Relaxed crystal structures

Mn6Fe7 (R-3m), relaxed in r2SCAN:
{"group": "R-3m", "cell": {"a": 4.737, "c": 25.777}, "sites": [["Mn", "6c", 0, 0, 0.1651], ["Mn", "6c", 0, 0, 0.3494], ["Mn", "6c", 0, 0, 0.4534], ["Fe", "3a", 0, 0, 0], ["Fe", "18h", 0.1646, 0.8354, 0.743]]}

Mn6Fe7 (I4/mmm), relaxed in r2SCAN:
{"group": "I4/mmm", "cell": {"a": 2.962, "c": 37.52}, "sites": [["Fe", "2a", 0, 0, 0], ["Fe", "4e", 0, 0, 0.4638], ["Fe", "4e", 0, 0, 0.0731], ["Fe", "4e", 0, 0, 0.3916], ["Mn", "4e", 0, 0, 0.1481], ["Mn", "4e", 0, 0, 0.3115], ["Mn", "4e", 0, 0, 0.2285]]}

Fe8Zn (I4/mmm), relaxed in r2SCAN:
{"group": "I4/mmm", "cell": {"a": 8.53, "c": 2.95}, "sites": [["Fe", "8h", 0.3312, 0.3312, 0], ["Fe", "8i", 0.3338, 0, 0], ["Zn", "2a", 0, 0, 0]]}

Fe5Ge (P-3m1), relaxed in r2SCAN:
{"group": "P-3m1", "cell": {"a": 4.07, "c": 5.004}, "sites": [["Fe", "1a", 0, 0, 0], ["Fe", "2d", "1/3", "2/3", 0.1737], ["Fe", "2d", "1/3", "2/3", 0.682], ["Ge", "1b", 0, 0, 0.5]]}

Fe5Co (P-3m1), relaxed in r2SCAN:
{"group": "P-3m1", "cell": {"a": 4.032, "c": 4.921}, "sites": [["Fe", "1a", 0, 0, 0], ["Fe", "2d", "1/3", "2/3", 0.1607], ["Fe", "2d", "1/3", "2/3", 0.6619], ["Co", "1b", 0, 0, 0.5]]}

Fe7Ni5 (Cmmm), relaxed in r2SCAN:
{"group": "Cmmm", "cell": {"a": 5.369, "b": 15.46, "c": 3.302}, "sites": [["Fe", "2a", 0, 0, 0], ["Fe", "4i", 0, 0.172, 0], ["Fe", "8q", 0.2452, 0.4151, 0.5], ["Ni", "2b", 0.5, 0, 0], ["Ni", "4f", 0.25, 0.25, 0.5], ["Ni", "4i", 0, 0.3352, 0]]}

MoFe2 (P63/mmc), relaxed in r2SCAN:
{"group": "P6_3/mmc", "cell": {"a": 4.804, "c": 7.828}, "sites": [["Mo", "4f", "1/3", "2/3", 0.0607], ["Fe", "2a", 0, 0, 0], ["Fe", "6h", 0.8304, 0.6608, 0.25]]}

Fe7Ni5 (P4/mmm), relaxed in r2SCAN:
{"group": "P4/mmm", "cell": {"a": 3.53, "c": 10.896}, "sites": [["Fe", "1a", 0, 0, 0], ["Ni", "1c", 0.5, 0.5, 0], ["Fe", "4i", 0, 0.5, 0.1741], ["Ni", "2g", 0, 0, 0.337], ["Ni", "2h", 0.5, 0.5, 0.336], ["Fe", "2e", 0, 0.5, 0.5]]}
